Relaxed structures: P63/mmc Mg(10-11) on Pca21 HfO2(110)

4 cells of Mg(10-11) on 2 of HfO2(110), with [01-1-1] along [1-10]; the film is strained by +2.9% and −4.4% in the plane and +1.0% along its normal. The learned potential PET-MAD placed the film on the substrate, for up to three pairs of terminations. DFT then relaxed up to 6 Å on each side of the interface, with the rest of the substrate held and the rest of the film rigid, and the same atoms of each slab alone.

The interface (Hf40Mg40O80), relaxed in r2SCAN+rVV10:
160
Lattice="0 7.2403 0 -10.0742 0 0 0 0 43.2" pbc="T T F"
O -6.673 0.472 7.05
O -1.636 0.472 7.05
O -8.86 3.314 7.018
O -3.823 3.314 7.018
O -6.254 3.242 7.194
O -1.217 3.242 7.194
Hf -5.096 1.577 7.495
Hf -0.059 1.577 7.495
Hf -10.042 4.904 7.461
Hf -5.005 4.904 7.461
O -9.226 6.813 7.541
O -4.189 6.813 7.541
O -6.809 5.319 8.353
O -1.772 5.319 8.353
Hf -7.547 3.36 8.771
Hf -2.51 3.36 8.771
Hf -7.533 7.155 8.794
Hf -2.496 7.155 8.794
O -8.802 1.675 9.12
O -3.765 1.675 9.12
O -6.259 1.631 9.229
O -1.222 1.631 9.229
O -9.323 4.509 9.221
O -4.286 4.509 9.221
O -6.851 3.944 10.642
O -1.814 3.944 10.642
O -8.816 6.786 10.594
O -3.778 6.786 10.594
O -6.296 6.698 10.736
O -1.259 6.698 10.736
Hf -10.053 1.244 10.907
Hf -5.016 1.244 10.907
Hf -5.059 5.037 11.054
Hf -0.022 5.037 11.054
O -9.371 3.073 11.504
O -4.334 3.073 11.504
O -6.862 1.577 11.948
O -1.824 1.577 11.948
Hf -7.553 6.875 12.454
Hf -2.515 6.875 12.454
Hf -7.553 3.377 12.581
Hf -2.515 3.377 12.581
O -8.813 5.201 12.727
O -3.776 5.201 12.727
O -9.38 0.687 12.802
O -4.343 0.687 12.802
O -6.295 5.086 12.837
O -1.258 5.086 12.837
O -8.813 3.036 14.243
O -3.776 3.036 14.243
O -6.862 0.195 14.278
O -1.824 0.195 14.278
O -6.295 2.921 14.353
O -1.258 2.921 14.353
Hf -10.071 4.745 14.499
Hf -5.034 4.745 14.499
Hf -10.071 1.247 14.626
Hf -5.034 1.247 14.626
O -9.38 6.545 15.132
O -4.343 6.545 15.132
O -6.862 5.05 15.565
O -1.824 5.05 15.565
Hf -7.553 3.107 16.071
Hf -2.515 3.107 16.071
Hf -7.553 6.85 16.199
Hf -2.515 6.85 16.199
O -8.813 1.434 16.344
O -3.776 1.434 16.344
O -9.38 4.16 16.419
O -4.343 4.16 16.419
O -6.295 1.319 16.454
O -1.258 1.319 16.454
O -6.862 3.668 17.895
O -1.824 3.668 17.895
O -8.813 6.509 17.86
O -3.776 6.509 17.86
O -6.295 6.394 17.97
O -1.258 6.394 17.97
Hf -10.071 0.978 18.116
Hf -5.034 0.978 18.116
Hf -10.071 4.721 18.244
Hf -5.034 4.721 18.244
O -9.382 2.779 18.743
O -4.346 2.779 18.746
O -6.859 1.284 19.185
O -1.823 1.285 19.184
Hf -7.56 6.57 19.67
Hf -2.524 6.57 19.668
Hf -7.554 3.09 19.811
Hf -2.519 3.089 19.813
O -9.371 0.4 20.048
O -4.335 0.4 20.049
O -8.823 4.911 19.968
O -3.786 4.911 19.969
O -6.304 4.793 20.092
O -1.268 4.792 20.085
O -8.82 2.753 21.474
O -3.778 2.755 21.485
O -6.827 7.104 21.49
O -1.787 7.108 21.483
O -6.315 2.647 21.58
O -1.28 2.646 21.587
Hf -5.045 4.442 21.8
Hf -0.012 4.445 21.789
Hf -5.058 0.988 21.873
Hf -0.023 0.986 21.87
O -9.378 6.258 22.394
O -4.341 6.26 22.395
O -1.793 4.765 22.924
O -6.813 4.765 22.958
Hf -7.605 2.821 23.297
Hf -2.561 2.831 23.313
Hf -7.594 6.636 23.34
Hf -2.554 6.634 23.332
O -8.822 1.136 23.518
O -3.776 1.138 23.528
O -6.316 1.035 23.68
O -1.286 1.04 23.689
O -4.34 3.837 23.678
O -9.361 3.855 23.657
Mg -4.967 0.934 25.219
Mg -10.06 0.979 25.251
Mg -9.829 4.461 25.47
Mg -5.01 4.45 25.451
Mg -7.442 2.579 26.45
Mg -2.497 6.109 26.383
Mg -2.331 2.925 26.533
Mg -7.461 6.391 26.481
Mg -4.833 2.546 28.211
Mg -9.916 6.171 28.244
Mg -10.029 2.858 28.463
Mg -5.04 6.519 28.454
Mg -2.271 0.746 28.603
Mg -7.296 4.367 28.657
Mg -7.577 1.079 28.92
Mg -2.578 4.724 28.941
Mg -0.009 0.717 30.915
Mg -2.528 2.527 30.915
Mg -5.047 4.337 30.915
Mg -7.565 6.147 30.915
Mg -5.513 1.278 31.276
Mg -8.031 3.088 31.276
Mg -0.476 4.898 31.276
Mg -2.994 6.708 31.276
Mg -8.003 0.824 33.364
Mg -0.447 2.634 33.364
Mg -2.966 4.445 33.364
Mg -5.484 6.255 33.364
Mg -3.397 1.349 33.725
Mg -5.915 3.159 33.725
Mg -8.434 4.969 33.725
Mg -0.878 6.779 33.725
Mg -5.939 0.926 35.858
Mg -8.458 2.736 35.858
Mg -0.902 4.546 35.858
Mg -3.421 6.356 35.858
Mg -1.224 1.408 36.148
Mg -3.742 3.218 36.148
Mg -6.261 5.028 36.148
Mg -8.779 6.838 36.148

The strained slab of P63/mmc Mg(10-11) alone (Mg40), relaxed in r2SCAN+rVV10:
40
Lattice="0 7.2403 0 -10.0742 0 0 0 0 24" pbc="T T F"
Mg -4.473 0.681 6.962
Mg -6.991 2.491 6.963
Mg -9.511 4.301 6.963
Mg -1.954 6.111 6.963
Mg -9.836 1.168 7.261
Mg -2.28 2.978 7.262
Mg -4.799 4.789 7.262
Mg -7.317 6.599 7.261
Mg -2.286 0.741 9.36
Mg -4.805 2.552 9.359
Mg -7.323 4.361 9.36
Mg -9.842 6.172 9.36
Mg -7.735 1.255 9.722
Mg -0.179 3.064 9.722
Mg -2.698 4.875 9.722
Mg -5.217 6.685 9.722
Mg -0.157 0.798 11.823
Mg -2.675 2.609 11.823
Mg -5.194 4.419 11.823
Mg -7.712 6.229 11.823
Mg -5.66 1.359 12.184
Mg -8.178 3.17 12.184
Mg -0.623 4.98 12.184
Mg -3.141 6.79 12.184
Mg -8.15 0.906 14.272
Mg -0.594 2.716 14.272
Mg -3.113 4.526 14.272
Mg -5.631 6.336 14.272
Mg -3.544 1.43 14.633
Mg -6.062 3.24 14.633
Mg -8.581 5.051 14.633
Mg -1.025 6.861 14.633
Mg -6.086 1.007 16.766
Mg -8.605 2.817 16.766
Mg -1.049 4.627 16.766
Mg -3.568 6.437 16.766
Mg -1.371 1.489 17.056
Mg -3.889 3.3 17.056
Mg -6.408 5.11 17.056
Mg -8.927 6.92 17.056

The interface (Hf40Mg40O80), relaxed in r2SCAN+rVV10:
160
Lattice="0 7.2403 0 -10.0742 0 0 0 0 43.2" pbc="T T F"
O -7.279 5.448 6.764
O -2.242 5.448 6.764
Hf -7.733 3.586 7.53
Hf -2.696 3.586 7.53
O -6.272 1.599 7.649
O -1.235 1.599 7.649
O -8.729 1.646 7.651
O -3.692 1.646 7.651
Hf -7.48 7.216 7.698
Hf -2.443 7.216 7.698
O -9.501 4.338 7.81
O -4.464 4.338 7.81
O -6.934 4.017 9.236
O -1.897 4.017 9.236
O -8.838 6.777 9.151
O -3.801 6.777 9.151
Hf -10.068 1.331 9.274
Hf -5.031 1.331 9.274
O -6.289 6.713 9.305
O -1.252 6.713 9.305
Hf -10.07 5.002 9.591
Hf -5.033 5.002 9.591
O -9.409 3.06 10.112
O -4.372 3.06 10.112
O -6.886 1.602 10.467
O -1.849 1.602 10.467
Hf -7.582 6.926 11.05
Hf -2.545 6.926 11.05
Hf -7.568 3.368 11.181
Hf -2.531 3.368 11.181
O -8.808 5.207 11.304
O -3.771 5.207 11.304
O -9.385 0.696 11.357
O -4.348 0.696 11.357
O -6.296 5.075 11.406
O -1.259 5.075 11.406
O -8.813 3.036 12.819
O -3.776 3.036 12.819
O -6.862 0.195 12.854
O -1.824 0.195 12.854
O -6.295 2.921 12.929
O -1.258 2.921 12.929
Hf -10.071 4.745 13.074
Hf -5.034 4.745 13.074
Hf -10.071 1.247 13.202
Hf -5.034 1.247 13.202
O -9.38 6.545 13.708
O -4.343 6.545 13.708
O -6.862 5.05 14.141
O -1.824 5.05 14.141
Hf -7.553 3.107 14.647
Hf -2.515 3.107 14.647
Hf -7.553 6.85 14.774
Hf -2.515 6.85 14.774
O -8.813 1.434 14.92
O -3.776 1.434 14.92
O -6.295 1.319 15.03
O -1.258 1.319 15.03
O -9.38 4.16 14.995
O -4.343 4.16 14.995
O -8.813 6.509 16.436
O -3.776 6.509 16.436
O -6.862 3.668 16.471
O -1.824 3.668 16.471
O -6.295 6.394 16.546
O -1.258 6.394 16.546
Hf -10.071 0.978 16.692
Hf -5.034 0.978 16.692
Hf -10.071 4.721 16.819
Hf -5.034 4.721 16.819
O -9.38 2.778 17.325
O -4.343 2.778 17.325
O -6.862 1.283 17.758
O -1.824 1.283 17.758
Hf -7.553 6.581 18.264
Hf -2.515 6.581 18.264
Hf -7.553 3.083 18.392
Hf -2.515 3.083 18.392
O -8.813 4.907 18.537
O -3.776 4.907 18.537
O -9.38 0.393 18.612
O -4.343 0.393 18.612
O -6.295 4.792 18.648
O -1.258 4.792 18.648
O -8.814 2.745 20.048
O -3.778 2.75 20.048
O -6.874 7.138 20.093
O -1.838 7.138 20.098
O -6.297 2.625 20.168
O -1.26 2.625 20.166
Hf -5.04 4.446 20.306
Hf -0.002 4.445 20.302
Hf -5.048 0.95 20.418
Hf -0.01 0.95 20.423
O -9.411 6.242 20.959
O -4.377 6.241 20.972
O -6.865 4.748 21.385
O -1.827 4.752 21.385
Hf -7.561 2.83 21.914
Hf -2.523 2.83 21.91
Hf -7.578 6.541 22.047
O -8.819 1.148 22.13
O -3.778 1.147 22.12
Hf -2.537 6.548 22.052
O -4.343 3.847 22.24
O -9.374 3.851 22.229
O -6.322 1.05 22.289
O -1.283 1.057 22.298
O -6.303 6.141 23.717
O -1.273 6.151 23.712
O -8.806 6.253 23.728
Hf -10.063 0.588 23.831
Hf -5.037 0.586 23.809
O -6.972 3.391 23.784
O -1.926 3.399 23.773
O -3.77 6.261 23.765
Hf -5.22 4.367 23.974
Hf -0.171 4.385 23.956
O -9.601 2.419 24.691
O -4.513 2.392 24.677
Mg -2.528 6.375 25.51
Mg -7.445 6.494 25.503
Mg -2.743 2.94 25.593
Mg -7.891 3.049 25.657
Mg -5.352 1.638 26.548
Mg -0.197 1.38 26.67
Mg -10.014 5.376 26.789
Mg -5.022 4.954 26.917
Mg -7.791 1.224 28.647
Mg -2.529 1.614 28.553
Mg -7.511 5.2 28.585
Mg -2.638 4.856 28.751
Mg -9.989 3.374 28.883
Mg -4.967 7.093 28.884
Mg -5.273 2.983 29.183
Mg -0.257 6.696 29.264
Mg -0.22 1.605 31.186
Mg -7.776 3.415 31.186
Mg -5.258 5.225 31.186
Mg -2.739 7.035 31.186
Mg -5.724 1.044 31.547
Mg -3.205 2.854 31.547
Mg -0.687 4.664 31.547
Mg -8.242 6.474 31.547
Mg -8.214 1.497 33.635
Mg -5.695 3.307 33.635
Mg -3.177 5.117 33.635
Mg -0.658 6.928 33.635
Mg -3.608 0.973 33.995
Mg -1.089 2.783 33.995
Mg -8.645 4.593 33.995
Mg -6.126 6.403 33.995
Mg -6.15 1.396 36.129
Mg -3.632 3.206 36.129
Mg -1.113 5.016 36.129
Mg -8.669 6.826 36.129
Mg -1.435 0.914 36.419
Mg -8.99 2.724 36.419
Mg -6.472 4.534 36.419
Mg -3.953 6.344 36.419
